Relaxed structures from a DFT study of these cases:
- an O vacancy with added F near the interface of orthorhombic Hf0.5Zr0.5O2(100) on amorphous SiO2
- an O vacancy near the interface of orthorhombic Hf0.5Zr0.5O2(100) on amorphous SiO2

They can include metastable forms and reference structures, such as a clean host or a free molecule. Learned potentials proposed many of the starting structures, and made any amorphous part.

A periodic cell (FHf25O174Si37Zr25, charge -1), relaxed in r2SCAN:
262
Lattice="11.3069 0 0 0.0483 11.343 0 0 0 25.8547" pbc="T T T"
O 9.691 8.031 0.015
O 11.189 10.312 0.048
O 6.74 1.097 0.152
O 2.882 6.044 0.219
O 4.95 7.677 0.245
O 9.31 1.909 0.281
O 7.268 8.859 0.261
O 4.875 4.134 0.425
O 0.322 6.793 0.368
O 2.455 10.95 0.362
Zr 2.446 1.876 0.928
Zr 9.123 4.152 0.943
Hf 1.092 4.978 0.911
Hf 3.56 9.32 1.054
Zr 11.306 8.64 1.192
Zr 4.662 5.865 1.31
Zr 6.845 10.721 1.259
Hf 10.477 0.643 1.436
Hf 5.927 2.801 1.369
Hf 8.25 7.426 1.406
O 8.807 10.761 1.741
O 4.27 1.608 1.776
O 10.927 3.704 1.824
O 6.617 6.213 1.862
O 1.867 8.478 1.901
O 7.712 3.344 2.438
O 2.05 3.45 2.431
O 5.345 10.112 2.406
O 0.955 1.117 2.462
O 8.919 5.634 2.587
O 9.935 7.95 2.569
O 6.505 1.048 2.744
O 3.269 5.619 2.716
O 4.173 7.954 2.663
O 11.048 10.266 2.693
O 5.316 4.03 3.026
O 0.736 6.137 2.963
O 7.504 8.687 2.979
O 3.028 10.747 3.031
O 9.802 1.641 3.116
Zr 4.616 0.531 3.617
Zr 0.288 2.879 3.612
Zr 2.437 7.351 3.627
Zr 7.082 5.137 3.657
Zr 9.285 9.72 3.728
Hf 7.966 1.839 4.023
Hf 3.449 4.099 4.036
Hf 10.333 6.32 4.017
Hf 5.665 8.614 3.962
Hf 1.273 10.91 3.982
O 3.506 2.003 4.458
O 10.347 4.257 4.516
O 5.837 6.552 4.471
O 1.257 8.819 4.51
O 8.105 11.123 4.529
O 0.524 1.307 5.033
O 5.081 10.36 5.036
O 7.314 3.579 5.072
O 9.589 8.114 5.065
O 1.697 3.577 5.238
O 2.765 5.838 5.153
O 8.489 5.851 5.224
O 6.197 1.318 5.34
O 3.96 8.105 5.268
O 10.728 10.407 5.278
O 4.701 4.271 5.73
O 0.195 6.539 5.734
O 6.978 8.831 5.682
O 2.488 11.099 5.723
O 9.181 2.034 5.767
Zr 2.325 1.821 6.294
Zr 9.128 4.105 6.306
Zr 4.59 6.371 6.293
Zr 0.093 8.653 6.279
Zr 6.87 10.911 6.295
Hf 10.383 0.654 6.616
Hf 8.142 7.446 6.596
Hf 3.669 9.7 6.619
Hf 5.88 2.898 6.673
Hf 1.385 5.155 6.672
O 6.451 6.245 7.11
O 1.947 8.576 7.138
O 4.158 1.75 7.19
O 10.972 3.985 7.168
O 8.697 10.85 7.179
O 0.843 1.146 7.6
O 7.645 3.451 7.731
O 3.17 5.674 7.718
O 9.909 7.973 7.653
O 5.423 10.253 7.67
O 8.803 5.708 7.847
O 11.053 10.236 7.835
O 2.016 3.409 7.949
O 4.298 8.001 7.869
O 6.55 1.177 7.991
O 7.53 8.579 8.335
O 9.785 1.766 8.435
O 5.255 3.965 8.434
O 0.772 6.28 8.357
O 3.083 10.835 8.384
Zr 6.958 5.242 8.924
Zr 2.526 7.454 8.898
Zr 9.236 9.759 8.898
Zr 4.766 0.664 8.978
Zr 0.197 2.904 8.964
Hf 10.227 6.447 9.192
Hf 1.236 10.841 9.152
Hf 5.717 8.726 9.302
Hf 7.952 1.949 9.365
Hf 3.44 4.066 9.367
O 5.704 6.629 9.687
O 1.214 8.782 9.654
O 10.322 4.377 9.825
O 3.551 1.991 10.005
O 8.302 11.295 9.986
O 0.666 1.233 10.104
O 9.622 8.18 10.245
O 2.737 5.848 10.278
O 5.166 10.485 10.272
O 7.316 3.722 10.418
O 8.423 6.003 10.403
O 10.731 10.406 10.377
O 6.205 1.476 10.649
O 1.619 3.565 10.646
O 3.908 8.231 10.553
O 11.322 6.567 11.033
O 7.035 8.972 10.95
O 4.678 4.324 11.063
O 2.263 10.845 11.131
O 9.18 2.223 11.156
Zr 2.194 1.567 11.533
Zr 9.055 4.302 11.505
Zr 4.463 6.431 11.471
Zr 0.158 8.692 11.468
Hf 9.999 0.424 11.687
Zr 6.752 10.98 11.706
Hf 8.256 7.583 11.847
Hf 1.241 5.284 11.878
Hf 5.911 3.061 12.13
O 6.401 6.408 12.16
O 1.86 8.242 12.29
Hf 3.373 9.54 12.331
O 10.878 4.005 12.525
O 0.286 1.491 12.592
O 8.476 11.13 12.62
O 3.022 5.818 12.859
O 9.908 8.205 12.893
O 3.482 0.961 12.978
O 8.791 5.83 12.99
O 10.987 10.349 12.968
O 5.199 10.392 13.12
O 6.091 1.283 13.162
O 7.459 3.831 13.226
O 4.635 7.767 13.203
O 1.89 3.273 13.3
Si 0.273 2.868 13.423
O 7.311 8.317 13.538
O 4.522 3.413 13.58
Si 6.13 7.264 13.583
Si 4.807 0.506 13.816
O 0.811 5.865 13.798
Si 10.355 9.289 14.045
Si 7.837 5.167 14.155
O 2.719 9.87 14.189
Si 3.163 3.497 14.416
Si 2.291 6.124 14.354
O 6.515 6.043 14.622
O 10.966 2.618 14.84
O 0.334 8.706 14.812
O 2.899 4.88 15.199
O 2.565 7.448 15.209
Si 1.894 8.93 15.2
O 9.226 9.589 15.157
O 4.758 0.658 15.438
O 2.859 2.326 15.49
O 8.743 4.95 15.454
O 0.294 0.233 15.978
Si 11 1.717 16.19
Si 4.09 1.814 16.408
O 9.545 7.313 16.428
O 9.448 1.55 16.6
O 5.047 3.132 16.551
Si 9.234 8.894 16.646
Si 9.439 5.721 16.726
O 1.8 9.55 16.706
O 10.818 4.944 17.03
Si 0.542 10.463 17.17
O 0.519 2.565 17.262
O 7.477 3.069 17.365
O 7.804 9.109 17.428
O 10.469 9.62 17.423
Si 6.012 3.578 17.78
O 3.66 1.382 17.91
Si 8.697 2.173 17.89
O 8.532 5.526 18.014
Si 11.15 3.774 18.139
O 6.032 5.158 18.15
O 0.859 11.286 18.523
O 8.078 0.938 18.719
O 9.768 3.072 18.71
Si 7.1 8.892 18.907
Si 7.309 5.79 18.985
O 5.532 2.746 19.077
O 0.941 4.124 19.24
O 5.489 9.064 19.19
O 7.318 7.357 19.306
Si 4.218 1.859 19.388
F 10.614 5.761 19.612
O 1.401 6.928 19.681
O 7.827 9.931 19.908
Si 8.454 0.048 20.006
Si 0.325 10.927 20.011
O 10.078 11.249 20.133
O 4.7 0.542 20.176
Si 0.86 5.45 20.239
O 0.568 9.366 20.184
O 3.266 2.656 20.426
O 7.413 5.026 20.397
O 3.109 8.818 20.44
Si 1.603 8.208 20.602
Si 4.709 8.813 20.617
O 2.429 5.11 20.914
O 1.006 0.469 21.133
O 4.965 4.472 21.153
O 7.948 0.845 21.296
Si 3.435 4.003 21.375
O 5.187 7.452 21.361
Si 6.478 4.617 21.646
Si 4.69 0.149 21.75
O 5.13 9.938 21.714
O 0.189 5.442 21.775
O 1.174 7.883 22.142
O 7.089 3.24 22.214
O 3.261 0.365 22.414
Si 7.198 1.661 22.431
Si 1.696 0.657 22.56
O 5.732 1.021 22.623
O 6.462 5.744 22.825
Si 0.5 6.574 22.845
Si 5.455 7.011 22.895
O 3.365 3.721 23.005
O 1.411 2.131 23.162
O 4.084 6.701 23.686
O 10.448 6.835 23.707
O 1.2 10.937 23.676
O 8.098 1.471 23.775
O 6.189 8.195 23.762
O 1.606 6.181 23.962
Si 2.528 2.887 24.099
Si 2.824 6.953 24.695
O 3.338 1.783 24.958
O 2.652 8.488 25.192
Si 7.933 1.944 25.279
Si 10.201 6.483 25.269
Si 5.89 8.687 25.251
Si 1.139 11.134 25.258
O 1.881 3.609 25.471
O 10.685 4.817 25.512
O 5.219 10.119 25.624
O 7.44 3.443 25.658
O 0.603 1.261 25.791
O 8.653 5.936 25.822

A periodic cell (FHf25O174Si37Zr25, charge +1), relaxed in HSE06:
262
Lattice="11.3069 0 0 0.0483 11.343 0 0 0 25.8547" pbc="T T T"
O 8.619 5.884 0.012
O 9.666 7.972 0.056
O 11.191 10.236 0.057
O 6.71 1.058 0.174
O 9.28 1.86 0.252
O 2.825 5.978 0.263
O 0.318 6.759 0.344
O 4.937 7.635 0.319
O 7.258 8.836 0.307
O 4.868 4.122 0.435
O 2.439 10.91 0.402
Zr 2.403 1.817 0.972
Zr 9.088 4.107 0.983
Hf 1.056 4.936 0.972
Hf 3.551 9.303 1.129
Zr 11.288 8.583 1.222
Zr 6.829 10.698 1.297
Hf 10.444 0.599 1.441
Hf 5.891 2.776 1.396
Zr 4.641 5.815 1.358
Hf 8.221 7.386 1.452
O 4.227 1.598 1.802
O 8.779 10.742 1.762
O 10.885 3.664 1.851
O 6.584 6.186 1.907
O 1.848 8.44 1.91
O 2.006 3.406 2.441
O 5.323 10.076 2.422
O 0.926 1.082 2.462
O 7.681 3.311 2.455
O 8.886 5.596 2.612
O 9.914 7.917 2.592
O 3.232 5.583 2.735
O 4.136 7.923 2.71
O 11.02 10.229 2.693
O 6.464 1.016 2.76
O 0.707 6.111 2.945
O 5.292 4.032 3.021
O 7.493 8.673 2.998
O 3.014 10.722 3.028
O 9.784 1.611 3.112
Zr 4.588 0.495 3.634
Zr 0.253 2.837 3.631
Zr 7.06 5.107 3.684
Zr 2.413 7.311 3.651
Zr 9.269 9.688 3.745
Hf 7.946 1.803 4.041
Hf 10.312 6.289 4.038
Hf 5.652 8.581 3.99
Hf 1.25 10.874 3.989
Hf 3.428 4.067 4.058
O 3.511 1.978 4.476
O 10.35 4.233 4.535
O 5.843 6.53 4.498
O 1.252 8.795 4.512
O 8.103 11.097 4.542
O 0.516 1.277 5.035
O 5.071 10.34 5.044
O 7.304 3.554 5.08
O 9.579 8.092 5.075
O 1.688 3.539 5.247
O 2.756 5.812 5.16
O 8.486 5.818 5.237
O 3.96 8.071 5.287
O 10.722 10.378 5.275
O 6.203 1.288 5.358
O 4.698 4.26 5.726
O 0.2 6.533 5.721
O 6.973 8.824 5.688
O 2.485 11.088 5.711
O 9.182 2.026 5.758
Zr 2.319 1.79 6.296
Zr 9.115 4.078 6.312
Zr 4.588 6.343 6.302
Zr 0.086 8.63 6.279
Zr 6.864 10.884 6.303
Hf 10.372 0.636 6.616
Hf 8.133 7.428 6.603
Hf 3.659 9.68 6.622
Hf 5.867 2.877 6.683
Hf 1.375 5.135 6.673
O 6.44 6.243 7.124
O 1.939 8.562 7.127
O 4.14 1.757 7.202
O 10.949 3.997 7.182
O 8.685 10.855 7.187
O 0.832 1.143 7.606
O 7.637 3.442 7.733
O 3.162 5.662 7.712
O 9.906 7.965 7.65
O 5.417 10.245 7.674
O 11.046 10.226 7.817
O 1.99 3.407 7.949
O 8.784 5.699 7.855
O 4.29 7.988 7.871
O 6.522 1.174 8.004
O 0.774 6.285 8.343
O 7.54 8.586 8.325
O 9.78 1.78 8.422
O 5.261 3.979 8.428
O 3.079 10.844 8.359
Zr 6.958 5.231 8.92
Zr 2.521 7.439 8.875
Zr 9.239 9.751 8.884
Zr 4.746 0.644 8.976
Zr 0.177 2.909 8.956
Hf 1.227 10.863 9.133
Hf 10.227 6.434 9.184
Hf 3.436 4.057 9.349
Hf 5.728 8.722 9.289
Hf 7.942 1.949 9.359
O 1.252 8.805 9.629
O 5.735 6.631 9.689
O 10.327 4.379 9.836
O 3.544 1.992 9.983
O 8.326 11.307 9.975
O 0.618 1.245 10.123
O 9.635 8.177 10.232
O 2.758 5.848 10.266
O 10.737 10.398 10.337
O 5.16 10.472 10.277
O 7.317 3.73 10.426
O 8.443 6.001 10.418
O 3.921 8.206 10.516
O 1.623 3.571 10.637
O 6.213 1.468 10.652
O 7.068 8.993 10.935
O 0.05 6.586 11.002
O 9.183 2.251 11.146
O 4.683 4.327 11.056
O 2.295 10.901 11.076
Zr 4.497 6.421 11.44
Zr 0.185 8.693 11.406
Zr 2.182 1.597 11.504
Zr 9.056 4.312 11.504
Hf 10.032 0.457 11.635
Zr 6.796 10.992 11.685
Hf 8.287 7.603 11.84
Hf 1.268 5.308 11.863
Hf 5.914 3.066 12.122
O 6.431 6.436 12.151
Hf 3.426 9.549 12.192
O 1.877 8.292 12.251
O 10.879 4.058 12.527
O 0.284 1.543 12.628
O 8.518 11.152 12.588
O 3.052 5.855 12.839
O 3.512 1.073 12.918
O 9.965 8.236 12.879
O 11.066 10.386 12.881
O 8.804 5.855 13.018
O 5.201 10.436 13.041
O 4.656 7.806 13.132
O 6.115 1.304 13.173
O 7.45 3.868 13.236
O 1.892 3.354 13.282
Si 0.284 2.932 13.424
Si 6.139 7.319 13.545
O 7.335 8.354 13.527
O 4.548 3.475 13.591
Si 4.798 0.53 13.749
O 0.847 5.939 13.779
Si 10.455 9.353 13.963
Si 7.795 5.218 14.135
O 2.805 9.948 14.065
Si 2.327 6.201 14.318
Si 3.171 3.582 14.378
O 6.487 6.107 14.609
O 0.423 8.839 14.803
O 11.005 2.763 14.877
Si 2.01 9.039 15.1
O 9.36 9.682 15.112
O 2.915 4.957 15.186
O 2.621 7.533 15.166
O 4.697 0.643 15.379
O 2.834 2.408 15.452
O 8.624 5.032 15.522
O 0.35 0.435 16.045
Si 10.988 1.883 16.224
Si 4.045 1.804 16.315
O 9.737 7.351 16.312
O 5.08 3.064 16.487
Si 9.557 8.939 16.534
O 9.426 1.718 16.638
O 2.009 9.753 16.583
Si 9.25 5.883 16.743
Si 0.751 10.603 17.12
O 10.76 9.641 17.341
O 0.424 2.76 17.358
O 10.474 5.077 17.389
O 7.47 3.295 17.488
O 8.224 9.093 17.491
O 3.572 1.411 17.82
Si 5.911 3.557 17.757
Si 8.614 2.253 17.921
O 8.161 6.141 17.95
O 5.747 5.151 18.137
Si 10.948 3.822 18.283
O 0.966 0.006 18.539
O 7.95 1.016 18.7
O 9.639 3.062 18.883
Si 6.923 5.915 18.906
O 5.463 2.695 19.034
Si 7.941 8.793 19.019
O 6.589 7.684 19.204
O 5.275 8.28 19.193
Si 4.147 1.789 19.299
O 0.594 4.263 19.467
F 9.041 7.938 19.732
O 1.195 6.833 19.751
O 10.04 11.152 19.829
Si 8.44 0.129 19.946
O 7.62 10.082 19.877
Si 0.32 10.923 19.936
O 4.582 0.414 20
O 0.567 9.35 20.036
O 3.253 2.589 20.405
O 7.25 5.341 20.354
Si 1.112 5.382 20.467
O 3.032 8.58 20.518
Si 1.453 8.173 20.615
Si 4.604 8.525 20.775
O 2.598 5.042 20.95
O 0.858 0.375 21.193
O 5.026 4.332 21.189
O 8.166 0.852 21.325
Si 3.527 3.839 21.441
O 5.124 9.833 21.542
Si 4.661 0.058 21.578
Si 6.524 4.617 21.644
O 5.134 7.258 21.568
O 0.166 5.476 21.771
O 7.25 3.229 21.973
O 0.939 7.942 22.126
O 3.243 0.249 22.278
O 5.759 0.996 22.31
Si 7.236 1.66 22.34
Si 1.685 0.565 22.564
O 6.511 5.615 22.918
Si 0.411 6.612 22.907
O 3.371 3.606 23.034
O 1.432 2.055 23.133
Si 5.476 6.851 23.103
O 10.358 6.753 23.74
O 1.252 10.862 23.705
O 7.957 1.497 23.766
O 1.619 6.245 23.89
O 4.121 6.507 23.861
O 6.18 8.104 23.852
Si 2.499 2.795 24.149
Si 2.811 6.907 24.775
O 3.304 1.693 24.983
O 2.689 8.449 25.204
Si 7.882 1.918 25.298
Si 10.161 6.428 25.33
Si 5.872 8.644 25.336
Si 1.138 11.07 25.29
O 1.85 3.547 25.481
O 10.653 4.78 25.559
O 7.409 3.412 25.69
O 5.205 10.078 25.657
O 0.582 1.197 25.788

A periodic cell (FHf25O174Si37Zr25, charge -1), relaxed in HSE06:
262
Lattice="11.3069 0 0 0.0483 11.343 0 0 0 25.8547" pbc="T T T"
O 8.647 5.93 0.005
O 9.684 8.02 0.04
O 11.213 10.289 0.048
O 6.736 1.112 0.149
O 9.29 1.92 0.273
O 2.854 6.034 0.259
O 4.948 7.694 0.315
O 7.264 8.875 0.311
O 0.324 6.799 0.364
O 2.46 10.953 0.398
O 4.866 4.15 0.456
Zr 2.426 1.869 0.958
Zr 9.113 4.153 0.982
Hf 1.077 4.981 0.957
Hf 3.56 9.323 1.098
Zr 11.304 8.633 1.204
Zr 4.655 5.865 1.336
Zr 6.835 10.749 1.266
Hf 10.458 0.639 1.435
Hf 5.918 2.813 1.397
Hf 8.24 7.425 1.435
O 4.251 1.623 1.796
O 8.788 10.769 1.751
O 10.91 3.71 1.858
O 6.603 6.212 1.896
O 1.855 8.483 1.924
O 5.357 10.113 2.424
O 0.939 1.117 2.468
O 7.707 3.349 2.469
O 2.028 3.444 2.45
O 8.904 5.634 2.61
O 9.936 7.95 2.58
O 6.489 1.055 2.746
O 3.269 5.619 2.737
O 4.15 7.963 2.703
O 11.03 10.264 2.692
O 5.317 4.042 3.043
O 0.733 6.144 2.965
O 7.516 8.673 3.015
O 3.031 10.756 3.039
O 9.799 1.643 3.114
Zr 4.609 0.524 3.624
Zr 0.274 2.866 3.627
Zr 2.429 7.343 3.646
Zr 7.074 5.136 3.679
Zr 9.279 9.711 3.737
Hf 7.962 1.833 4.037
Hf 10.327 6.316 4.033
Hf 5.666 8.609 3.983
Hf 1.264 10.901 3.986
Hf 3.444 4.093 4.052
O 3.52 1.999 4.476
O 10.361 4.258 4.536
O 5.847 6.552 4.496
O 1.264 8.818 4.523
O 8.112 11.118 4.535
O 0.526 1.298 5.035
O 5.078 10.361 5.04
O 7.316 3.578 5.084
O 9.591 8.113 5.072
O 1.699 3.561 5.244
O 2.763 5.833 5.16
O 8.496 5.84 5.233
O 6.21 1.309 5.345
O 3.967 8.092 5.286
O 10.731 10.396 5.277
O 4.703 4.277 5.733
O 0.203 6.549 5.733
O 6.98 8.84 5.69
O 2.487 11.103 5.719
O 9.191 2.041 5.761
Zr 2.322 1.807 6.295
Zr 9.126 4.097 6.312
Zr 4.59 6.361 6.304
Zr 0.089 8.648 6.283
Zr 6.869 10.903 6.297
Hf 10.377 0.646 6.62
Hf 8.138 7.44 6.602
Hf 3.661 9.693 6.622
Hf 5.875 2.891 6.678
Hf 1.381 5.147 6.676
O 6.446 6.252 7.121
O 1.935 8.58 7.145
O 4.148 1.758 7.194
O 10.962 3.994 7.178
O 8.69 10.854 7.183
O 0.839 1.147 7.599
O 7.645 3.448 7.728
O 3.165 5.673 7.713
O 9.911 7.969 7.654
O 5.42 10.25 7.657
O 8.794 5.703 7.845
O 11.042 10.233 7.83
O 2.005 3.407 7.942
O 4.283 7.996 7.872
O 6.534 1.177 7.986
O 7.541 8.584 8.326
O 9.788 1.773 8.422
O 5.263 3.972 8.425
O 0.776 6.279 8.353
O 3.081 10.841 8.371
Zr 6.964 5.23 8.923
Zr 2.516 7.444 8.895
Zr 9.238 9.749 8.894
Zr 4.757 0.651 8.967
Zr 0.195 2.897 8.955
Hf 10.227 6.434 9.194
Hf 1.232 10.831 9.153
Hf 5.724 8.713 9.288
Hf 7.952 1.938 9.359
Hf 3.444 4.05 9.359
O 5.721 6.619 9.679
O 1.217 8.777 9.651
O 10.333 4.365 9.827
O 3.549 1.979 9.992
O 8.309 11.287 9.964
O 0.646 1.229 10.106
O 9.627 8.174 10.243
O 5.177 10.475 10.238
O 2.751 5.837 10.266
O 7.33 3.715 10.409
O 8.435 5.988 10.394
O 10.729 10.392 10.369
O 3.917 8.204 10.529
O 6.213 1.463 10.635
O 1.622 3.556 10.623
O 7.049 8.972 10.931
O 4.695 4.314 11.049
O 11.322 6.559 11.026
O 9.182 2.218 11.142
O 2.263 10.853 11.097
Zr 2.181 1.567 11.51
Zr 9.062 4.289 11.494
Zr 4.482 6.408 11.452
Zr 0.143 8.679 11.465
Hf 10.012 0.421 11.684
Zr 6.768 10.97 11.671
Hf 8.264 7.578 11.848
Hf 1.252 5.278 11.867
Hf 5.922 3.041 12.127
O 6.413 6.412 12.136
O 1.851 8.225 12.243
Hf 3.374 9.509 12.257
O 10.879 3.997 12.529
O 0.282 1.495 12.614
O 8.474 11.137 12.59
O 3.041 5.803 12.837
O 3.484 0.963 12.914
O 9.916 8.205 12.91
O 10.991 10.337 12.949
O 8.793 5.819 12.963
O 5.193 10.369 13.021
O 6.081 1.253 13.146
O 7.474 3.825 13.218
O 4.64 7.747 13.159
O 1.911 3.277 13.251
Si 0.298 2.879 13.431
O 7.311 8.31 13.525
O 4.531 3.397 13.553
Si 6.13 7.261 13.562
Si 4.786 0.455 13.747
O 0.841 5.847 13.783
Si 7.837 5.177 14.135
Si 10.385 9.292 14.061
O 2.76 9.845 14.114
Si 2.321 6.104 14.333
Si 3.176 3.474 14.385
O 6.501 6.03 14.584
O 0.392 8.727 14.792
O 11.095 2.684 14.898
O 2.913 4.85 15.177
O 2.6 7.431 15.176
Si 1.958 8.926 15.155
O 9.303 9.652 15.194
O 4.672 0.512 15.363
O 2.828 2.278 15.419
O 8.745 5.035 15.441
O 0.513 0.359 16.062
Si 4.039 1.683 16.315
Si 11.141 1.8 16.258
O 5.064 2.932 16.392
O 9.567 7.406 16.441
O 9.597 1.559 16.645
O 1.952 9.584 16.643
Si 9.37 5.839 16.727
Si 9.336 9 16.721
O 10.773 5.105 17.079
O 7.503 3.031 17.154
Si 0.733 10.508 17.174
O 0.565 2.731 17.356
O 10.683 9.654 17.375
Si 6.012 3.417 17.603
O 8.061 9.289 17.635
O 3.599 1.31 17.826
Si 8.711 2.223 17.822
O 5.918 4.981 17.884
O 8.469 5.605 18.017
Si 11.059 3.907 18.13
O 6.614 7.397 18.32
O 1.076 11.258 18.566
O 8.038 1.112 18.728
O 9.697 3.202 18.66
Si 7.018 5.915 18.654
O 5.536 2.617 18.926
Si 7.212 8.814 19.059
Si 4.2 1.784 19.281
O 0.609 4.433 19.362
O 5.581 9.127 19.492
O 1.324 6.98 19.767
O 7.658 10.207 19.927
O 10.111 11.341 19.867
Si 8.469 0.165 19.959
F 8.199 7.931 20.02
Si 0.334 10.966 19.978
O 4.594 0.485 20.127
O 7.141 5.391 20.193
O 0.495 9.397 20.211
O 3.255 2.662 20.288
Si 1.16 5.503 20.4
O 3.071 8.87 20.517
Si 1.567 8.311 20.665
Si 4.689 8.896 20.776
O 2.616 5.087 20.911
O 0.951 0.461 21.181
O 5.04 4.281 21.188
O 8.228 0.993 21.32
Si 3.527 3.864 21.375
Si 6.537 4.728 21.514
O 5.051 7.499 21.515
Si 4.683 0.259 21.729
O 0.206 5.573 21.712
O 4.987 10.034 21.918
O 7.346 3.404 21.963
O 1.124 7.973 22.195
Si 7.316 1.832 22.299
O 3.273 0.628 22.396
O 5.812 1.229 22.369
Si 1.684 0.699 22.578
O 6.471 5.756 22.776
Si 0.477 6.656 22.884
O 3.306 3.639 22.979
Si 5.453 6.994 22.977
O 1.309 2.144 23.213
O 10.42 6.803 23.731
O 1.291 10.936 23.697
O 8.032 1.647 23.75
O 4.136 6.608 23.825
O 6.203 8.161 23.84
O 1.622 6.219 23.931
Si 2.466 2.866 24.126
Si 2.831 6.942 24.742
O 3.284 1.773 24.981
O 2.672 8.478 25.218
Si 7.906 1.991 25.28
Si 10.188 6.474 25.307
Si 5.889 8.688 25.307
Si 1.163 11.126 25.276
O 1.86 3.611 25.496
O 10.671 4.821 25.558
O 7.42 3.472 25.724
O 5.222 10.123 25.659
O 0.597 1.242 25.808
